Relaxed crystal structures

NbReB2 (Amm2), relaxed in r2SCAN:
{"group": "Amm2", "cell": {"a": 3.094, "b": 3.2, "c": 8.546}, "sites": [["Nb", "2a", 0, 0, 0.151], ["Re", "2b", 0.5, 0, 0.8629], ["B", "2a", 0, 0, 0.4458], ["B", "2b", 0.5, 0, 0.5635]]}

Nb4WReB4 (P4/m), relaxed in r2SCAN:
{"group": "P4/m", "cell": {"a": 6.07, "c": 3.292}, "sites": [["W", "1a", 0, 0, 0], ["Re", "1c", 0.5, 0.5, 0], ["Nb", "4k", 0.1771, 0.6766, 0.5], ["B", "4j", 0.3891, 0.8889, 0]]}

Nb4WSiB2 (I4/mcm), relaxed in r2SCAN:
{"group": "I4/mcm", "cell": {"a": 6.183, "c": 11.593}, "sites": [["W", "4c", 0, 0, 0], ["Nb", "16l", 0.1686, 0.6686, 0.1384], ["Si", "4a", 0, 0, 0.25], ["B", "8h", 0.3823, 0.8823, 0]]}

TiNb3Re2B4 (Amm2), relaxed in r2SCAN:
{"group": "Amm2", "cell": {"a": 3.275, "b": 8.462, "c": 8.503}, "sites": [["Ti", "2b", 0.5, 0, 0.177], ["Nb", "2b", 0.5, 0, 0.8242], ["Nb", "4e", 0.5, 0.3231, -0.0006], ["Re", "4d", 0, 0.2477, 0.2492], ["B", "2a", 0, 0, 0.3855], ["B", "2a", 0, 0, 0.6107], ["B", "4d", 0, 0.1093, 0.0028]]}

Ta4WReB4 (P4/m), relaxed in r2SCAN:
{"group": "P4/m", "cell": {"a": 6.055, "c": 3.281}, "sites": [["W", "1a", 0, 0, 0], ["Re", "1c", 0.5, 0.5, 0], ["Ta", "4k", 0.1761, 0.6762, 0.5], ["B", "4j", 0.3882, 0.888, 0]]}

Nb3VWReB4 (Pm), relaxed in r2SCAN:
{"group": "Pm", "cell": {"a": 6.012, "b": 3.24, "c": 6.006, "beta": 90}, "sites": [["W", "1a", 0.002, 0, 0.996], ["Re", "1a", 0.4935, 0, 0.5035], ["V", "1b", 0.1747, 0.5, 0.6782], ["Nb", "1b", 0.825, 0.5, 0.328], ["Nb", "1b", 0.3215, 0.5, 0.1776], ["Nb", "1b", 0.6755, 0.5, 0.8222], ["B", "1a", 0.3818, 0, 0.8819], ["B", "1a", 0.6119, 0, 0.1134], ["B", "1a", 0.1143, 0, 0.4005], ["B", "1a", 0.8983, 0, 0.6152]]}

HfNb3Re2B4 (Amm2), relaxed in r2SCAN:
{"group": "Amm2", "cell": {"a": 3.325, "b": 8.544, "c": 8.596}, "sites": [["Hf", "2b", 0.5, 0, 0.177], ["Nb", "2b", 0.5, 0, 0.8209], ["Nb", "4e", 0.5, 0.3237, -0.0002], ["Re", "4d", 0, 0.2517, 0.2496], ["B", "2a", 0, 0, 0.3913], ["B", "2a", 0, 0, 0.6092], ["B", "4d", 0, 0.112, 0.9956]]}

TiNb3Re2B4 (Amm2), relaxed in LDA:
{"group": "Amm2", "cell": {"a": 3.235, "b": 8.372, "c": 8.408}, "sites": [["Ti", "2b", 0.5, 0, 0.177], ["Nb", "2b", 0.5, 0, 0.8236], ["Nb", "4e", 0.5, 0.3227, -0.001], ["Re", "4d", 0, 0.2475, 0.2489], ["B", "2a", 0, 0, 0.3852], ["B", "2a", 0, 0, 0.6102], ["B", "4d", 0, 0.109, 0.0028]]}

TiNb3WOsB4 (Pm), relaxed in r2SCAN:
{"group": "Pm", "cell": {"a": 6.011, "b": 3.286, "c": 6.009, "beta": 89.74}, "sites": [["W", "1a", 0.001, 0, 0.997], ["Os", "1a", 0.4948, 0, 0.5017], ["Ti", "1b", 0.1762, 0.5, 0.6758], ["Nb", "1b", 0.8246, 0.5, 0.3239], ["Nb", "1b", 0.322, 0.5, 0.1727], ["Nb", "1b", 0.6778, 0.5, 0.8233], ["B", "1a", 0.3868, 0, 0.8834], ["B", "1a", 0.6104, 0, 0.1102], ["B", "1a", 0.1118, 0, 0.3922], ["B", "1a", 0.8933, 0, 0.6108]]}

TiNb3Re2B4 (Cmcm), relaxed in r2SCAN:
{"group": "Cmcm", "cell": {"a": 8.464, "b": 8.501, "c": 6.554}, "sites": [["Ti", "4c", 0, 0.176, 0.25], ["Nb", "4c", 0, 0.8235, 0.25], ["Nb", "8g", 0.3234, 0.0002, 0.25], ["Re", "8d", 0.25, 0.25, 0], ["B", "8f", 0, 0.3875, 0.002], ["B", "8e", 0.1094, 0, 0]]}

TiNb3Re2B4 (Pmm2), relaxed in r2SCAN:
{"group": "Pmm2", "cell": {"a": 3.217, "b": 4.946, "c": 7.555}, "sites": [["Re", "1a", 0, 0, 0], ["Re", "1d", 0.5, 0.5, 0.4911], ["Ti", "1b", 0, 0.5, 0.2067], ["Nb", "1b", 0, 0.5, 0.7853], ["Nb", "1c", 0.5, 0, 0.7067], ["Nb", "1c", 0.5, 0, 0.2894], ["B", "2h", 0.5, 0.3228, -0.0022], ["B", "2g", 0, 0.8208, 0.4978]]}
